Relaxed structures from a DFT study of these cases:
- an O vacancy with added N near the interface of amorphous SiO2 on amorphous InGaZnO4 (model 2)
- an O vacancy near the interface of amorphous SiO2 on amorphous InGaZnO4 (model 2)

They can include metastable forms and reference structures, such as a clean host or a free molecule. Learned potentials proposed many of the starting structures, and made any amorphous part.

A periodic cell (Ga20In20NO149Si35Zn20, charge -1), relaxed in r2SCAN:
245
Lattice="11 0 0 0 11 0 0 0 26.7144" pbc="T T T"
In 10.923 8.973 0.013
O 7.011 1.503 0.144
O 3.49 9.044 0.114
Zn 9.039 1.179 0.231
In 8.556 5.997 0.196
O 7.263 4.019 0.532
Zn 10.734 3.534 0.611
O 6.666 6.957 0.722
O 6.735 9.525 0.934
Zn 5.912 0.25 1.009
O 9.76 10.569 0.965
Ga 2.527 10.494 1.082
Zn 2.639 7.543 1.229
N 9.661 7.687 1.166
Zn 2.378 2.518 1.734
O 3.927 6.228 1.702
O 4.219 0.041 1.776
O 9.57 2.416 1.823
O 1.458 9.145 1.821
O 1.058 4.033 2.014
O 1.626 0.825 2.151
O 9.086 5.234 2.2
In 8.513 9.157 2.199
Zn 10.57 0.691 2.422
Zn 10.672 6.702 2.42
In 7.863 3.439 2.544
In 5.712 6.627 2.573
O 3.57 3.312 2.951
O 1.471 6.812 3.006
In 2.81 5.21 3.186
O 6.599 1.957 3.314
Ga 4.545 10.259 3.443
O 7.423 7.591 3.49
O 8.929 10.751 3.518
Ga 1.641 8.583 3.641
In 10.974 3.585 3.719
O 6.712 5.024 3.66
O 3.536 8.748 3.736
O 6.329 10.17 3.798
Ga 8.468 5.949 3.872
Zn 4.83 2.374 4.027
O 0.148 1.622 4.242
Zn 1.902 0.817 4.25
Ga 7.384 0.625 4.365
O 4.407 6.231 4.432
O 3.838 0.618 4.484
O 9.12 4.042 4.474
O 10.02 6.744 4.493
O 0.912 9.996 4.626
Zn 10.084 0.081 5.126
O 1.501 4.596 5.078
Zn 6.855 8.652 5.107
Ga 5.705 5.12 5.335
Ga 3.709 7.689 5.466
O 8.599 1.298 5.633
O 4.545 3.613 5.607
O 1.784 7.766 5.582
O 5.006 8.989 6.007
Ga 2.735 3.586 6.122
In 0.25 6.289 6.111
O 8.257 9.544 6.128
O 6.626 6.702 6.154
O 6.13 0.964 6.259
O 2.348 1.767 6.305
In 9.009 3.2 6.424
O 7.016 4.2 6.432
In 4.272 0.058 6.504
Ga 1.071 9.453 6.467
O 10.953 10.943 6.931
O 3.961 6.65 7.055
O 9.538 5.279 7.175
Zn 7.804 0.343 7.257
Zn 6.112 2.669 7.271
Ga 7.715 5.761 7.337
O 2.655 9.893 7.285
Ga 0.869 1.447 7.423
O 10.851 2.971 7.453
Zn 5.555 7.726 7.508
O 10.851 8.302 7.469
Ga 9.032 8.813 7.581
O 2.783 4.076 7.892
O 8.021 2.231 8.138
O 1.056 6.075 8.194
Ga 2.952 5.906 8.362
O 8.184 7.383 8.377
O 4.4 0.602 8.601
Zn 10.944 4.501 8.641
O 8.354 10.106 8.796
Zn 3.314 2.467 8.861
O 5.385 3.048 9.018
O 1.636 1.401 9.107
O 7.167 5.227 9.094
O 5.395 8.7 9.087
Ga 0.645 7.795 9.229
In 3.527 9.697 9.174
O 2.555 7.742 9.571
Ga 8.584 2.685 9.804
O 4.121 5.715 9.835
Ga 8.696 6.16 9.823
Ga 5.627 4.629 9.932
Zn 9.827 10.566 10.001
O 0.477 9.55 10.058
O 9.933 1.495 10.213
O 9.474 4.368 10.165
O 10.321 7.039 10.254
In 7.041 8.949 10.283
In 5.259 1.324 10.426
Ga 0.672 1.989 10.53
O 3.663 2.615 10.852
O 1.033 3.798 10.87
O 7.337 2.156 11.103
Ga 3.671 7.081 11.13
O 3.488 10.578 11.069
O 7.872 7.122 11.188
O 6.097 10.615 11.324
O 8.733 9.737 11.529
Ga 2.741 3.911 11.661
In 1.561 10.11 11.744
O 5.879 4.735 11.77
Zn 10.573 4.683 11.908
O 5.277 7.847 11.884
O 0.903 1.095 12.111
O 2.958 5.687 12.248
In 9.657 7.945 12.243
O 2.692 8.267 12.3
In 7.659 0.41 12.416
Zn 6.917 3.388 12.671
In 6.678 6.416 12.771
In 4.401 9.641 12.758
O 10.763 6.298 12.875
Zn 1.452 7.044 13.18
O 0.291 9.067 13.316
O 2.626 3.411 13.44
O 6.205 1.822 13.49
O 8.076 4.735 13.534
O 10.342 3.463 13.618
O 8.158 7.589 13.838
O 2.435 10.499 13.81
O 8.982 0.736 13.864
In 0.966 2.11 13.888
O 5.588 10.467 14.216
In 3.475 5.092 14.258
O 5.289 6.224 14.428
Si 1.132 9.861 14.492
Si 9.176 4.103 14.577
Si 5.623 0.987 14.76
O 0.167 0.076 15.019
O 2.173 6.503 15.096
O 4.169 1.554 15.222
Si 9.525 10.998 15.158
Si 8.167 8.119 15.363
O 8.963 9.51 15.354
O 8.298 3.047 15.45
O 4.028 8.242 15.621
O 1.651 2.493 15.736
O 9.86 5.027 15.747
Si 5.304 7.248 15.719
O 6.604 8.162 15.817
O 1.434 8.918 15.765
O 6.6 1.159 16.062
Si 3.182 2.435 16.124
Si 2.522 7.772 16.061
O 3.902 4.004 16.156
O 9.19 0.806 16.511
Si 7.983 1.875 16.511
O 8.87 7.245 16.509
O 5.104 6.24 16.974
Si 9.412 5.845 17.076
Si 4.663 4.76 17.438
O 2.559 7.525 17.644
O 3.197 1.974 17.659
O 5.931 3.916 17.887
O 8.259 5.079 17.916
O 7.971 2.439 18.026
O 10.584 6.179 18.143
O 0.774 0.789 18.361
Si 7.415 3.857 18.545
O 3.64 4.842 18.657
Si 2.032 1.787 18.758
O 1.4 3.197 19.233
Si 2.586 7.924 19.213
O 9.886 9.78 19.197
Si 10.87 0.06 19.512
O 3.014 9.458 19.475
Si 10.861 6.554 19.705
O 1.135 7.54 19.787
O 2.902 1.097 19.939
O 3.652 7.042 20.027
O 7.394 3.921 20.154
Si 3.801 5.449 20.163
O 9.939 1.155 20.282
O 9.68 7.439 20.396
O 0.125 5.149 20.49
Si 9.283 9.007 20.544
Si 2.565 10.63 20.516
Si 1.255 3.986 20.645
O 0.967 10.521 20.589
O 5.259 5.236 20.746
O 7.686 9.079 20.878
O 2.649 4.732 21.028
Si 6.495 4.452 21.407
Si 9.38 0.615 21.718
O 7.754 0.576 21.757
O 0.983 2.844 21.753
O 9.811 10.005 21.762
O 3.183 10.559 21.975
Si 7.219 10.058 22.126
O 5.868 3.208 22.222
O 5.627 9.903 22.228
O 7.29 5.454 22.357
O 10.014 1.525 22.883
Si 4.408 10.624 23.006
Si 0.441 2.259 23.157
O 8.718 7.473 23.335
O 4.94 1.086 23.427
O 9.622 5.071 23.401
Si 5.339 2.631 23.621
Si 8.249 5.931 23.584
O 7.834 9.834 23.609
O 1.355 1.215 24.011
O 3.968 3.348 24.164
O 0.437 3.486 24.178
O 0.967 5.993 24.245
Si 8.816 8.752 24.335
O 3.864 9.906 24.329
Si 10.779 4.91 24.494
O 6.496 2.889 24.737
O 3.23 7.341 24.749
O 10.28 9.212 24.761
O 7.648 5.723 25.033
Si 3.975 8.662 25.346
Si 2.081 6.366 25.358
O 5.554 8.355 25.428
Si 1.204 1.268 25.646
Si 3.482 3.515 25.701
O 8.077 8.378 25.74
O 2.781 4.954 25.882
O 10.273 4.905 26.043
O 10.796 1.858 26.185
O 2.399 2.353 26.226
O 1.523 10.807 26.245
Si 6.41 2.978 26.367
Si 6.69 8.314 26.549
O 4.787 3.191 26.647
O 1.339 7.143 26.553

A periodic cell (Ga20In20NO149Si35Zn20, net moment 1 μB), relaxed in r2SCAN:
245
Lattice="11 0 0 0 11 0 0 0 26.7144" pbc="T T T"
O 1.345 6.954 0.035
In 8.394 5.868 0.135
In 0.012 9.064 0.06
Zn 8.971 1.081 0.239
O 6.997 1.443 0.188
O 3.494 9.071 0.156
Zn 10.619 3.385 0.561
O 7.244 3.979 0.565
O 6.641 6.96 0.715
O 6.794 9.539 0.945
O 9.755 10.513 1.008
N 9.63 7.639 1.064
Ga 2.527 10.538 1.128
Zn 5.959 0.26 1.239
Zn 2.747 7.624 1.312
Zn 0.069 6.159 1.558
Zn 2.281 2.592 1.684
O 3.962 6.234 1.73
O 4.2 0.032 1.84
O 9.477 2.353 1.783
O 1.426 9.159 1.805
O 0.908 4.138 1.904
O 1.577 0.874 2.123
O 9.193 5.314 2.12
In 8.517 9.157 2.253
Zn 10.517 0.716 2.475
In 7.897 3.455 2.621
In 5.752 6.648 2.595
O 1.358 6.765 2.922
O 3.415 3.335 2.976
O 6.552 1.967 3.284
In 2.851 5.297 3.267
O 7.472 7.639 3.451
Ga 4.495 10.208 3.505
O 8.893 10.784 3.527
O 6.805 5.078 3.631
Ga 1.494 8.506 3.643
O 3.438 8.711 3.687
O 6.308 10.191 3.742
In 0.088 3.641 3.775
Ga 8.634 6.046 3.809
Zn 4.759 2.386 3.966
Zn 1.877 0.812 4.241
O 0.145 1.66 4.231
Ga 7.308 0.661 4.421
O 9.195 4.107 4.422
O 4.457 6.273 4.428
O 3.807 0.618 4.484
O 0.855 9.996 4.592
O 9.912 6.939 4.718
Zn 10.038 0.087 5.143
O 1.55 4.643 5.067
Zn 6.885 8.672 5.104
Ga 5.763 5.14 5.307
O 4.563 3.652 5.535
Ga 3.68 7.732 5.452
O 1.75 7.766 5.535
O 8.596 1.37 5.604
O 4.997 9.034 5.921
Ga 2.774 3.614 6.119
O 6.621 6.737 6.14
O 8.262 9.609 6.117
O 6.145 0.977 6.208
In 0.197 6.345 6.188
O 2.368 1.799 6.292
In 9.041 3.25 6.415
O 7.042 4.221 6.397
Ga 1.057 9.48 6.448
In 4.262 0.103 6.508
O 10.965 10.985 6.905
O 3.929 6.717 7.033
O 9.528 5.271 7.222
O 2.66 9.887 7.247
Zn 7.836 0.389 7.271
Zn 6.151 2.69 7.261
Ga 7.72 5.799 7.324
Ga 0.885 1.482 7.411
O 10.895 3.021 7.414
Zn 5.541 7.766 7.47
O 10.857 8.341 7.475
Ga 9.028 8.842 7.57
O 2.823 4.122 7.873
O 8.037 2.26 8.12
O 1.05 6.09 8.203
Ga 2.951 5.955 8.358
O 8.186 7.41 8.357
O 4.399 0.624 8.579
Zn 10.969 4.497 8.694
O 8.355 10.13 8.786
Zn 3.323 2.509 8.854
O 5.394 3.063 8.992
O 5.399 8.753 9.036
O 1.653 1.429 9.088
O 7.161 5.252 9.066
Ga 0.641 7.826 9.242
In 3.516 9.719 9.161
O 2.553 7.761 9.556
Ga 8.578 2.694 9.807
O 4.138 5.753 9.81
Ga 8.693 6.17 9.81
Ga 5.628 4.646 9.914
Zn 9.811 10.577 10.02
O 0.477 9.578 10.053
O 9.944 1.51 10.169
O 9.459 4.377 10.172
O 10.312 7.059 10.242
In 7.023 8.95 10.278
In 5.255 1.341 10.419
Ga 0.676 1.996 10.515
O 3.674 2.652 10.833
O 1.024 3.818 10.825
O 7.331 2.152 11.093
Ga 3.677 7.091 11.124
O 3.479 10.601 11.05
O 7.865 7.127 11.173
O 6.08 10.623 11.304
O 8.714 9.741 11.524
Ga 2.724 3.925 11.649
O 5.887 4.744 11.747
In 1.558 10.125 11.743
Zn 10.56 4.681 11.913
O 5.287 7.867 11.853
O 0.901 1.112 12.098
O 2.962 5.696 12.232
In 9.647 7.95 12.241
O 2.697 8.278 12.284
In 7.621 0.399 12.434
Zn 6.917 3.396 12.66
In 4.395 9.653 12.742
In 6.675 6.42 12.762
O 10.766 6.306 12.857
Zn 1.45 7.059 13.171
O 0.294 9.068 13.306
O 2.596 3.423 13.422
O 6.186 1.841 13.48
O 8.071 4.74 13.529
O 10.334 3.469 13.608
O 8.154 7.585 13.829
O 2.432 10.505 13.799
O 8.975 0.73 13.851
In 0.95 2.111 13.887
O 5.6 10.481 14.185
In 3.461 5.092 14.252
O 5.275 6.231 14.408
Si 1.131 9.864 14.485
Si 9.168 4.106 14.574
Si 5.613 0.998 14.75
O 0.163 0.081 15.001
O 2.165 6.513 15.079
Si 9.52 10.992 15.145
O 4.156 1.55 15.217
O 8.969 9.499 15.339
O 8.295 3.041 15.439
Si 8.162 8.114 15.356
O 4.023 8.249 15.614
O 1.641 2.492 15.731
O 9.852 5.026 15.747
Si 5.296 7.249 15.706
O 6.597 8.163 15.801
O 1.433 8.927 15.761
O 6.593 1.159 16.048
Si 3.17 2.432 16.123
O 3.887 4.002 16.149
Si 2.518 7.776 16.052
O 9.183 0.795 16.498
Si 7.98 1.867 16.497
O 8.854 7.238 16.508
O 5.093 6.238 16.958
Si 9.405 5.843 17.077
Si 4.66 4.756 17.425
O 2.553 7.516 17.633
O 3.184 1.971 17.658
O 5.933 3.909 17.855
O 8.261 5.07 17.924
O 7.971 2.426 18.013
O 10.574 6.186 18.146
O 0.767 0.785 18.389
Si 7.409 3.841 18.526
O 3.653 4.827 18.661
Si 2.032 1.781 18.768
Si 2.591 7.915 19.201
O 9.891 9.775 19.24
O 1.401 3.187 19.254
Si 10.875 0.057 19.547
O 3.007 9.452 19.46
Si 10.865 6.55 19.707
O 1.147 7.523 19.789
O 2.911 1.092 19.944
O 3.669 7.039 20.011
O 7.367 3.879 20.137
Si 3.805 5.445 20.16
O 9.937 1.144 20.325
O 9.698 7.43 20.428
O 0.117 5.144 20.495
Si 2.58 10.62 20.512
Si 9.303 8.995 20.585
O 0.982 10.525 20.62
Si 1.254 3.992 20.653
O 5.248 5.216 20.779
O 7.71 9.05 20.947
O 2.644 4.745 21.03
Si 6.501 4.429 21.396
O 7.762 0.543 21.839
Si 9.387 0.6 21.761
O 0.982 2.872 21.789
O 9.832 9.993 21.81
O 3.234 10.531 21.955
Si 7.251 10.017 22.2
O 5.904 3.202 22.265
O 7.348 5.445 22.293
O 5.665 9.83 22.329
O 10.018 1.526 22.92
Si 4.421 10.584 23.025
Si 0.446 2.258 23.175
O 4.963 1.046 23.443
O 9.64 5.031 23.437
O 8.774 7.431 23.376
Si 5.365 2.589 23.64
Si 8.26 5.895 23.552
O 7.886 9.79 23.685
O 1.364 1.193 24.007
O 3.986 3.292 24.191
O 0.451 3.459 24.243
O 3.815 9.872 24.333
O 0.975 5.977 24.359
Si 8.87 8.7 24.381
Si 10.786 4.885 24.537
O 6.505 2.833 24.781
O 10.335 9.15 24.826
O 3.21 7.32 24.905
O 7.574 5.663 24.964
Si 3.979 8.673 25.39
Si 2.104 6.284 25.475
O 5.572 8.409 25.451
Si 1.189 1.22 25.633
Si 3.496 3.435 25.722
O 8.13 8.297 25.795
O 2.816 4.877 25.936
O 10.245 4.89 26.09
O 10.752 1.751 26.162
O 2.372 2.306 26.239
O 1.525 10.767 26.252
Si 6.402 2.906 26.406
Si 6.71 8.335 26.567
O 4.779 3.103 26.69

A periodic cell (Ga20In20NO149Si35Zn20, net moment 1 μB), relaxed in r2SCAN:
245
Lattice="11 0 0 0 11 0 0 0 26.7144" pbc="T T T"
In 8.297 5.621 0.009
In 10.989 9.102 0.036
O 6.945 1.384 0.123
O 3.546 9.073 0.141
Zn 8.994 1.195 0.217
O 7.202 3.871 0.524
Zn 10.72 3.534 0.613
O 6.741 6.865 0.742
O 6.806 9.444 0.92
Zn 5.869 0.103 0.956
O 9.742 10.628 0.992
Ga 2.547 10.538 1.109
Zn 2.664 7.577 1.235
N 9.887 7.96 1.484
Zn 2.329 2.59 1.717
O 3.979 6.268 1.687
O 4.225 0.055 1.807
O 9.511 2.444 1.759
O 1.475 9.19 1.825
O 0.988 4.119 2.017
O 9.028 5.358 2.038
O 1.624 0.88 2.142
In 8.475 9.306 2.326
Zn 10.553 0.784 2.432
Zn 10.753 6.511 2.355
In 7.887 3.445 2.612
In 5.728 6.694 2.603
O 3.514 3.345 2.96
O 1.528 6.839 2.962
In 2.874 5.272 3.208
O 6.586 2.027 3.388
O 7.441 7.657 3.491
Ga 4.566 10.276 3.479
O 6.748 5.083 3.642
Ga 1.631 8.603 3.643
O 8.919 10.904 3.558
O 3.538 8.772 3.731
In 0.076 3.652 3.828
Ga 8.488 6.018 3.802
O 6.37 10.209 3.761
Zn 4.799 2.417 4.018
Zn 1.914 0.839 4.243
O 0.168 1.67 4.237
O 9.138 4.075 4.385
O 4.442 6.281 4.43
O 10.088 6.682 4.423
O 3.853 0.646 4.491
Ga 7.341 0.703 4.464
O 0.912 10.034 4.614
Zn 10.089 0.14 5.149
O 1.551 4.661 5.097
Zn 6.867 8.698 5.141
Ga 5.735 5.159 5.332
Ga 3.711 7.74 5.467
O 4.562 3.666 5.593
O 1.781 7.8 5.554
O 8.629 1.373 5.678
O 5.023 9.038 5.984
Ga 2.768 3.634 6.147
In 0.246 6.348 6.136
O 6.633 6.746 6.148
O 8.304 9.585 6.102
O 6.171 0.978 6.237
O 2.37 1.814 6.295
In 9.032 3.276 6.417
O 7.039 4.239 6.41
In 4.284 0.104 6.516
Ga 1.079 9.498 6.461
O 10.978 10.991 6.928
O 3.958 6.696 7.039
O 9.543 5.323 7.137
Zn 7.864 0.41 7.303
Zn 6.152 2.703 7.27
Ga 7.726 5.809 7.333
O 2.678 9.905 7.265
Ga 0.888 1.498 7.416
O 10.891 3.039 7.412
O 10.859 8.335 7.444
Zn 5.555 7.758 7.505
Ga 9.04 8.853 7.581
O 2.802 4.129 7.908
O 8.037 2.294 8.141
O 1.056 6.108 8.189
Ga 2.96 5.968 8.37
O 8.196 7.419 8.368
O 4.417 0.631 8.59
Zn 10.996 4.513 8.679
O 8.364 10.142 8.79
Zn 3.333 2.512 8.866
O 5.395 3.076 9.002
O 1.659 1.442 9.091
O 7.183 5.256 9.076
O 5.405 8.742 9.07
Ga 0.65 7.829 9.226
In 3.531 9.725 9.17
O 2.562 7.758 9.55
Ga 8.592 2.714 9.82
O 4.157 5.765 9.815
Ga 8.708 6.185 9.821
Ga 5.643 4.655 9.92
O 0.491 9.586 10.03
Zn 9.825 10.587 10.023
O 9.952 1.52 10.175
O 9.487 4.396 10.157
O 10.324 7.077 10.243
In 7.033 8.959 10.296
In 5.273 1.351 10.425
Ga 0.686 2.002 10.52
O 3.682 2.643 10.846
O 1.038 3.821 10.834
O 7.345 2.165 11.105
Ga 3.692 7.093 11.13
O 3.486 10.6 11.058
O 7.875 7.134 11.184
O 6.092 10.633 11.311
O 8.727 9.748 11.525
Ga 2.736 3.922 11.656
In 1.562 10.121 11.734
O 5.894 4.748 11.753
Zn 10.576 4.687 11.911
O 5.294 7.87 11.873
O 0.907 1.107 12.098
O 2.976 5.693 12.237
In 9.656 7.956 12.249
O 2.699 8.274 12.277
In 7.633 0.409 12.438
Zn 6.915 3.398 12.674
In 6.682 6.422 12.771
In 4.395 9.654 12.752
O 10.771 6.308 12.859
Zn 1.463 7.046 13.164
O 0.299 9.074 13.295
O 2.599 3.417 13.428
O 6.182 1.839 13.486
O 8.079 4.746 13.523
O 10.342 3.475 13.604
O 8.998 0.738 13.843
O 8.16 7.589 13.833
O 2.444 10.498 13.795
In 0.951 2.109 13.885
O 5.608 10.474 14.191
In 3.469 5.08 14.258
O 5.283 6.218 14.415
Si 1.14 9.86 14.478
Si 9.173 4.108 14.567
Si 5.615 0.99 14.755
O 0.174 0.074 15
O 2.17 6.503 15.074
Si 9.532 10.995 15.14
O 4.159 1.532 15.234
O 8.96 9.512 15.333
O 8.293 3.037 15.417
Si 8.168 8.118 15.359
O 4.028 8.236 15.617
O 1.637 2.469 15.734
O 9.847 5.022 15.749
Si 5.301 7.235 15.712
O 1.437 8.916 15.749
O 6.604 8.145 15.813
O 6.604 1.15 16.045
Si 2.52 7.766 16.046
Si 3.163 2.409 16.135
O 3.874 3.983 16.151
O 9.2 0.803 16.491
Si 7.989 1.867 16.483
O 8.883 7.254 16.505
O 5.091 6.22 16.959
Si 9.389 5.841 17.075
Si 4.643 4.742 17.423
O 2.541 7.506 17.626
O 3.169 1.942 17.671
O 5.904 3.879 17.856
O 8.207 5.085 17.884
O 7.982 2.435 17.992
O 10.543 6.151 18.167
O 0.744 0.775 18.41
Si 7.392 3.839 18.502
O 3.62 4.831 18.643
Si 2.018 1.761 18.785
Si 2.563 7.912 19.192
O 1.399 3.179 19.252
O 9.863 9.764 19.264
O 2.976 9.45 19.449
Si 10.847 0.046 19.565
Si 10.847 6.536 19.719
O 1.116 7.527 19.773
O 2.887 1.071 19.972
O 3.633 7.039 20.012
O 7.367 3.863 20.111
Si 3.789 5.448 20.141
O 9.912 1.125 20.355
O 9.683 7.414 20.447
O 0.127 5.137 20.51
Si 2.548 10.594 20.527
Si 9.289 8.98 20.613
O 0.951 10.503 20.634
Si 1.26 3.979 20.654
O 5.257 5.242 20.703
O 2.657 4.725 21.03
O 7.697 9.039 20.973
Si 6.498 4.458 21.345
Si 9.39 0.584 21.802
O 0.988 2.846 21.774
O 9.816 9.971 21.847
O 7.769 0.528 21.916
O 3.178 10.45 21.98
O 5.879 3.272 22.247
O 7.37 5.5 22.184
Si 7.236 10 22.23
O 5.643 9.873 22.294
O 10.033 1.523 22.944
Si 4.398 10.604 23.004
Si 0.461 2.266 23.178
O 4.852 1.115 23.327
O 9.623 4.989 23.384
O 8.83 7.402 23.37
Si 8.261 5.88 23.474
Si 5.293 2.634 23.59
O 7.808 9.701 23.728
O 1.375 1.216 24.028
O 3.94 3.366 24.164
O 0.488 3.499 24.208
O 0.945 6.024 24.279
Si 8.874 8.662 24.388
O 3.931 9.921 24.379
Si 10.783 4.909 24.482
O 6.438 2.786 24.739
O 7.493 5.606 24.841
O 3.245 7.358 24.796
O 10.3 9.22 24.811
Si 2.073 6.394 25.386
Si 4.033 8.662 25.378
O 5.615 8.309 25.467
Si 1.188 1.279 25.654
Si 3.446 3.523 25.696
O 8.212 8.137 25.816
O 2.762 4.969 25.901
O 10.208 4.913 26.023
O 10.772 1.862 26.175
O 2.356 2.378 26.242
O 1.521 10.82 26.267
Si 6.325 2.838 26.358
O 1.329 7.171 26.583
Si 6.775 8.218 26.561
O 4.731 3.143 26.653

A periodic cell (Ga20In20NO149Si35Zn20, charge +1), relaxed in r2SCAN:
245
Lattice="11 0 0 0 11 0 0 0 26.7144" pbc="T T T"
O 1.377 6.752 0.019
O 6.906 1.299 0.148
O 3.446 9.024 0.09
Zn 8.915 1.013 0.247
N 10.868 7.113 0.197
Zn 10.65 3.29 0.592
O 7.185 3.845 0.559
Zn 5.644 0.06 0.758
O 6.885 6.849 0.773
O 6.567 9.384 0.909
O 9.519 10.349 1.109
Ga 2.416 10.496 1.122
Zn 2.686 7.614 1.311
O 9.398 2.302 1.738
Zn 2.218 2.588 1.717
O 4.018 6.296 1.703
O 4.1 0.032 1.774
O 1.408 9.13 1.847
Zn 10.961 6.179 1.924
O 0.83 4.104 1.952
O 9.09 5.445 2.039
O 1.482 0.871 2.097
Zn 10.472 0.78 2.549
In 8.059 9.553 2.468
In 7.922 3.492 2.65
In 5.796 6.71 2.582
O 3.407 3.368 2.931
O 1.485 6.776 2.968
In 2.959 5.336 3.296
O 6.569 2.15 3.467
O 7.503 7.765 3.454
Ga 4.523 10.292 3.459
O 8.879 0.038 3.622
O 6.851 5.184 3.662
Ga 1.539 8.553 3.673
O 3.484 8.798 3.726
O 6.355 10.302 3.727
Ga 8.62 6.095 3.805
In 0.171 3.689 3.906
Zn 4.739 2.477 3.979
Zn 1.889 0.817 4.26
O 0.184 1.703 4.293
O 9.217 4.14 4.382
O 4.519 6.369 4.422
O 3.836 0.681 4.461
O 10.068 6.883 4.54
Ga 7.288 0.844 4.573
O 0.867 10.044 4.62
O 1.61 4.712 5.115
Zn 10.042 0.148 5.237
Zn 6.898 8.721 5.219
Ga 5.787 5.221 5.334
O 4.555 3.763 5.514
Ga 3.721 7.816 5.466
O 1.786 7.827 5.553
O 8.643 1.46 5.744
O 5.046 9.112 5.953
O 8.353 9.653 6.102
Ga 2.807 3.683 6.183
In 0.222 6.418 6.199
O 6.661 6.821 6.156
O 6.178 1.034 6.253
O 2.43 1.854 6.326
O 7.051 4.297 6.421
In 4.268 0.186 6.524
In 9.08 3.359 6.462
Ga 1.089 9.538 6.476
O 0.014 0.044 6.955
O 3.971 6.755 7.023
O 9.544 5.371 7.17
Zn 6.208 2.764 7.322
O 2.706 9.927 7.254
Zn 7.903 0.494 7.381
Ga 0.924 1.552 7.436
O 10.961 3.115 7.42
Ga 7.741 5.876 7.356
Zn 5.549 7.816 7.516
O 10.878 8.389 7.473
Ga 9.056 8.909 7.606
O 2.85 4.191 7.931
O 8.067 2.372 8.175
O 1.076 6.149 8.211
Ga 2.985 6.043 8.381
O 8.209 7.477 8.388
O 4.436 0.678 8.598
Zn 0.105 4.52 8.783
O 8.385 10.198 8.805
Zn 3.361 2.566 8.896
O 5.412 3.119 9.027
O 1.695 1.482 9.105
O 7.2 5.305 9.085
O 5.424 8.81 9.066
In 3.541 9.78 9.186
Ga 0.67 7.879 9.26
O 2.584 7.806 9.552
O 4.195 5.832 9.812
Ga 8.733 6.219 9.84
Ga 8.617 2.757 9.868
Ga 5.664 4.704 9.939
O 0.515 9.634 10.056
Zn 9.836 10.618 10.068
O 9.981 1.555 10.17
O 9.505 4.435 10.188
O 10.34 7.12 10.259
In 7.029 8.969 10.337
In 5.281 1.383 10.459
Ga 0.714 2.021 10.538
O 1.051 3.862 10.801
O 3.697 2.687 10.871
O 7.361 2.186 11.125
O 3.5 10.644 11.077
Ga 3.717 7.127 11.151
O 7.892 7.151 11.207
O 6.102 10.662 11.326
O 8.734 9.767 11.544
Ga 2.741 3.963 11.673
O 5.905 4.78 11.767
In 1.581 10.149 11.772
Zn 10.586 4.709 11.94
O 5.326 7.911 11.874
O 0.924 1.138 12.117
O 3.003 5.726 12.249
In 9.667 7.977 12.283
O 2.726 8.305 12.29
In 7.635 0.423 12.473
Zn 6.914 3.422 12.688
In 6.693 6.446 12.801
In 4.413 9.686 12.771
O 10.801 6.335 12.869
Zn 1.482 7.09 13.202
O 0.325 9.082 13.331
O 2.562 3.466 13.437
O 6.195 1.858 13.495
O 8.078 4.768 13.533
O 10.333 3.486 13.597
O 2.459 10.514 13.821
O 9.022 0.753 13.855
In 0.939 2.131 13.911
O 8.171 7.609 13.856
O 5.646 10.491 14.199
In 3.463 5.105 14.289
O 5.277 6.252 14.433
Si 1.159 9.878 14.518
Si 9.169 4.119 14.571
Si 5.628 1.009 14.767
O 0.185 0.093 15.023
O 2.183 6.538 15.109
Si 9.541 0.012 15.161
O 4.158 1.541 15.205
O 8.295 3.048 15.422
Si 8.183 8.132 15.387
O 8.964 9.531 15.352
O 1.646 2.49 15.748
O 9.857 5.031 15.739
Si 5.306 7.248 15.749
O 4.042 8.261 15.682
O 1.457 8.947 15.796
O 6.622 8.141 15.851
O 6.601 1.18 16.066
Si 3.176 2.405 16.133
Si 2.532 7.79 16.104
O 3.895 3.974 16.16
O 9.2 0.821 16.508
Si 7.993 1.889 16.502
O 8.924 7.27 16.518
O 5.081 6.217 16.982
Si 9.413 5.845 17.07
Si 4.648 4.735 17.442
O 3.189 1.885 17.65
O 2.536 7.519 17.684
O 5.919 3.897 17.891
O 8.224 5.108 17.887
O 7.997 2.462 18.009
O 10.592 6.116 18.144
O 0.76 0.678 18.36
Si 7.413 3.867 18.522
Si 2.016 1.689 18.74
O 3.608 4.787 18.65
O 1.37 3.104 19.187
O 9.895 9.651 19.19
Si 2.558 7.855 19.268
Si 10.834 10.966 19.5
O 2.967 9.381 19.586
Si 10.842 6.454 19.715
O 1.113 7.437 19.842
O 2.873 1.022 19.946
O 7.402 3.91 20.133
O 3.627 6.955 20.064
O 9.838 1.027 20.237
Si 3.752 5.358 20.167
O 9.646 7.318 20.409
O 0.077 5.033 20.483
Si 9.247 8.885 20.514
Si 1.214 3.875 20.602
O 0.902 10.498 20.643
Si 2.504 10.584 20.574
O 5.192 5.105 20.779
O 7.636 8.948 20.799
O 2.595 4.627 21.017
Si 6.503 4.422 21.382
Si 9.295 0.491 21.677
O 0.941 2.705 21.692
O 7.673 0.438 21.752
O 9.717 9.88 21.763
O 5.51 9.802 22.035
Si 7.112 9.913 22.023
O 3.079 10.562 22.064
O 7.293 5.528 22.235
O 5.99 3.168 22.273
O 9.936 1.417 22.831
Si 4.404 10.524 22.959
Si 0.383 2.107 23.073
O 5.035 0.948 23.404
O 9.555 4.946 23.358
O 8.875 7.412 23.402
Si 8.245 5.91 23.483
Si 5.398 2.504 23.598
O 7.571 9.596 23.556
O 1.27 1.056 23.96
O 3.982 3.157 24.13
O 0.409 3.33 24.113
O 0.868 5.839 24.34
Si 8.745 8.757 24.303
O 3.988 9.745 24.308
Si 10.692 4.715 24.451
O 10.063 9.555 24.712
O 6.497 2.766 24.778
O 3.101 7.251 24.833
O 7.502 5.686 24.877
Si 2.062 6.137 25.364
Si 3.969 8.532 25.362
O 5.511 8.062 25.514
Si 1.104 1.144 25.576
Si 3.458 3.304 25.645
O 2.83 4.777 25.835
O 8.142 8.309 25.791
O 10.095 4.546 25.958
O 10.677 1.639 26.163
O 2.294 2.224 26.165
O 1.431 10.693 26.231
Si 6.341 2.783 26.393
Si 6.726 8.155 26.543
In 10.816 9.195 26.613
O 4.714 2.956 26.65
In 8.396 5.576 26.7
